Relaxed surfaces of Ba2SiO4 (Pnma)

Miller indices refer to the conventional cell with roughly a = 7.6 Å, b = 5.8 Å, c = 10.3 Å. A slab's termination, or an adsorbate's site, needn't be the most stable one. Unless it was free, the lattice is the bulk crystal's, which may come from another functional.

A (100) slab (16 Ba, 32 O and 8 Si atoms), relaxed in r2SCAN:
56
Lattice="5.8022 0 0 0 10.2574 0 0 0 32.1809" pbc="T T F"
Ba 4.352 9.68 7.821
O 0.056 1.339 8.273
O 2.845 1.339 8.273
O 1.451 9.34 8.279
Si 1.451 0.675 8.764
Ba 4.352 2.254 10.189
O 1.451 0.663 10.427
O 4.352 8.873 10.518
Ba 1.451 8.315 10.597
O 0.069 3.74 11.909
O 2.832 3.74 11.909
Ba 4.352 6.095 11.911
O 1.451 6.003 11.954
Si 4.352 9.409 12.084
O 4.352 0.767 12.354
Si 1.451 4.422 12.44
O 3.015 8.793 12.816
O 5.688 8.793 12.816
Ba 1.451 0.967 12.879
Ba 4.352 3.116 14.066
O 1.451 4.347 14.091
O 4.352 6.144 14.387
Ba 1.451 7.16 14.356
Ba 4.352 9.36 15.43
O 0.102 1.464 15.539
O 2.799 1.464 15.539
O 1.451 9.465 15.768
Si 4.352 5.924 16.007
Si 1.451 0.795 16.174
O 4.352 4.336 16.413
O 3.003 6.593 16.642
O 5.7 6.593 16.642
Ba 1.451 4.231 16.751
O 1.451 1.015 17.794
Ba 4.352 2.032 17.825
Ba 1.451 8.244 18.115
O 4.352 9.476 18.09
Ba 4.352 6.096 19.302
O 0.114 3.665 19.365
O 2.787 3.665 19.365
Si 4.352 9.551 19.741
O 1.451 5.895 19.827
Si 1.451 4.28 20.097
O 4.352 0.874 20.227
Ba 1.451 0.966 20.27
O 2.97 8.869 20.271
O 5.734 8.869 20.271
Ba 4.352 3.186 21.584
O 1.451 3.744 21.663
O 4.352 5.792 21.754
Ba 1.451 7.383 21.992
Si 4.352 5.804 23.417
O 4.352 4.211 23.902
O 2.957 6.468 23.907
O 5.746 6.468 23.907
Ba 1.451 4.552 24.36
